Relaxed surfaces of Hg3BeSe4 (I-42m)

Miller indices refer to the conventional cell with roughly a = 6.0 Å, c = 11.9 Å. A slab's termination, or an adsorbate's site, needn't be the most stable one. Unless it was free, the lattice is the bulk crystal's, which may come from another functional.

A (001) slab (3 Be, 9 Hg and 12 Se atoms), relaxed in r2SCAN+rVV10 with the first 12 atoms held:
24
Lattice="5.8938 0 0 0 5.8938 0 0 0 30.3391" pbc="T T F"
Se 1.656 1.656 11.604
Se 4.238 4.238 11.604
Hg 0 0 12.903
Be 2.947 2.947 12.903
Se 4.238 1.656 14.202
Se 1.656 4.238 14.202
Hg 2.947 0 15.819
Hg 0 2.947 15.819
Se 1.291 1.291 17.436
Se 4.603 4.603 17.436
Be 0 0 18.736
Hg 2.947 2.947 18.736
Hg 2.947 2.947 5.33
Be 0 0 8.302
Se 4.463 1.431 8.279
Se 1.431 4.463 8.279
Hg 2.947 0 9.978
Hg 0 2.947 9.978
Se 4.619 1.274 20.027
Se 1.274 4.619 20.027
Hg 2.947 0 21.659
Hg 0 2.947 21.659
Se 2.105 2.105 23.166
Se 3.789 3.789 23.166

A (102) slab (5 Be, 15 Hg and 20 Se atoms), relaxed in r2SCAN+rVV10:
40
Lattice="5.8938 0 0 0 16.5842 0 0 0 22.9138" pbc="T T F"
Se 4.381 8.281 6.896
Se 4.334 12.791 7.136
Se 4.219 16.257 7.13
Se 4.741 4.1 7.387
Hg 3.324 10.497 7.718
Hg 3.312 1.996 7.807
Hg 3.198 6.156 7.84
Be 3.234 14.495 7.889
Hg 5.664 8.299 9.185
Se 1.563 14.493 9.234
Hg 5.759 16.565 9.249
Be 5.804 4.097 9.326
Hg 5.785 12.375 9.328
Se 1.216 2.261 9.373
Se 1.137 5.984 9.409
Se 1.52 10.285 9.617
Se 4.558 4.096 11.233
Hg 2.914 6.168 11.391
Se 4.167 8.499 11.425
Hg 2.875 2.008 11.457
Be 2.803 10.3 11.457
Se 4.167 12.102 11.489
Hg 2.914 14.433 11.523
Se 4.558 16.505 11.681
Se 1.52 10.316 13.297
Se 1.216 1.756 13.54
Se 1.137 14.617 13.505
Hg 5.785 8.225 13.586
Be 5.804 16.504 13.588
Hg 5.759 4.036 13.665
Se 1.563 6.108 13.68
Hg 5.664 12.302 13.728
Be 3.234 6.106 15.025
Hg 3.312 2.02 15.107
Hg 3.198 14.445 15.073
Hg 3.324 10.104 15.196
Se 4.741 16.501 15.527
Se 4.219 4.343 15.784
Se 4.334 7.81 15.778
Se 4.381 12.32 16.018

A (101) slab (6 Be, 18 Hg and 24 Se atoms), relaxed in r2SCAN+rVV10:
48
Lattice="5.8938 0 0 0 13.07 0 0 0 29.9217" pbc="T T F"
Se 5.027 4.66 7.628
Se 1.863 10.944 7.841
Hg 5.846 12.44 8.167
Hg 3.08 3.754 8.723
Se 1.434 6.83 8.853
Hg 0.245 9.052 9.014
Se 3.904 0.577 9.082
Be 5.88 5.255 9.534
Be 2.887 11.721 9.688
Se 1.191 3.433 10.326
Se 4.187 10.002 10.395
Hg 2.843 7.655 10.861
Hg 5.708 1.149 10.988
Se 4.625 5.777 11.382
Se 1.565 12.266 11.444
Hg 2.88 3.947 12.327
Hg 5.862 10.348 12.515
Se 4.584 2.032 13.215
Se 1.697 8.464 13.179
Hg 2.925 0.022 13.565
Hg 0.001 6.455 13.587
Se 1.295 4.3 14.447
Se 4.16 10.879 14.45
Be 2.94 9.071 14.944
Be 5.887 2.56 14.977
Se 1.213 0.752 15.471
Se 4.242 7.332 15.475
Hg 2.948 5.177 16.334
Hg 5.872 11.609 16.357
Se 4.644 3.167 16.743
Se 1.637 9.6 16.707
Hg 2.915 1.284 17.406
Hg 5.827 7.685 17.594
Se 1.678 5.854 18.54
Se 4.512 12.435 18.478
Hg 2.761 10.482 18.934
Hg 5.79 3.977 19.061
Se 1.24 1.63 19.526
Se 4.138 8.199 19.596
Be 5.834 12.981 20.234
Be 2.933 6.377 20.387
Se 0.958 11.055 20.84
Hg 3.192 2.579 20.907
Se 4.381 4.801 21.068
Hg 0.133 7.877 21.198
Hg 2.899 12.261 21.755
Se 4.81 0.688 22.081
Se 2.08 6.971 22.293
